ZnAl4Sb4Te (R3m)

ZnAl4Sb4Te was derived from HgGa4Sb4Te (R3m; itself a constructed crystal) by replacing Ga by Al, then replacing Hg by Zn.

The geometry is from PBEsol (VASP, 500 eV cutoff) under symmetry constraints. Single-point runs followed with the hybrid HSE06 (VASP) and r2SCAN (VASP). Values from the machine-learned potential PET-OMAD-S follow a separate relaxation.

Computing times, on virtual CPUs of a shared Intel Xeon server
Method | k-points | One run
PBEsol (VASP) | 9×9×2 | 2.6 min on 2 CPUs
r2SCAN (VASP) | 9×9×2 | 13 min on 2 CPUs
r2SCANh (VASP) | 5×5×1 | 2.4 min on 6 CPUs
HSE06 (VASP) | 8×8×2 | 8.9 min on 16 CPUs
PET-OMAD-S | n/a | under 1 s on 1 CPU
One run is the wall time to compute the 10-atom cell from scratch, at fixed geometry with those k-points, plus any analysis of its bands, orbitals and charges, which differs between methods. HSE06 (VASP) takes its exact exchange from every second k-point along each axis.

The HSE06 k-mesh misses a band edge, which was reached by a step of 0.14 eV along the PBEsol bands. Spin-orbit coupling is left out of the properties listed below, though the crystal holds Sb and Te.

The crystal is trigonal (R3m). Its primitive cell in POSCAR format:
ZnAl4Sb4Te
1.0
2.1761 -3.769 0
4.3521 0 0
-2.176 1.2563 17.7453
Al Sb Te Zn
4 4 1 1
Direct
0.8028 0.8028 0.4084
0.6035 0.6035 0.8105
0.4026 0.4026 0.2078
0.2032 0.2032 0.6095
0.9534 0.9534 0.8602
0.7524 0.7524 0.2573
0.5531 0.5531 0.6594
0.1528 0.1528 0.4584
0.3529 0.3529 0.0587
0.002 0.002 0.0061

Zn has 1 Sb at 2.59 and 3 Te at 2.68 Å.

Band gap (eV): PBEsol gives 1.11, HSE06 gives 1.81, r2SCAN gives 1.48
Formation energy (eV/atom): PBEsol gives −0.164, PET-OMAD-S gives −0.171
Volume per atom (Å³): PBEsol gives 29.11, PET-OMAD-S gives 28.94
Bulk modulus (GPa): PET-OMAD-S gives 47
Harmonic-mean electron mass (m_e): r2SCAN gives 0.322
Harmonic-mean hole mass (m_e): PBEsol gives 0.20, r2SCAN gives 0.24

In PBEsol the gap is direct; the valence edge is mainly Sb p.

At 0 K, PET-OMAD-S finds no imaginary vibration in a supercell of 40 atoms.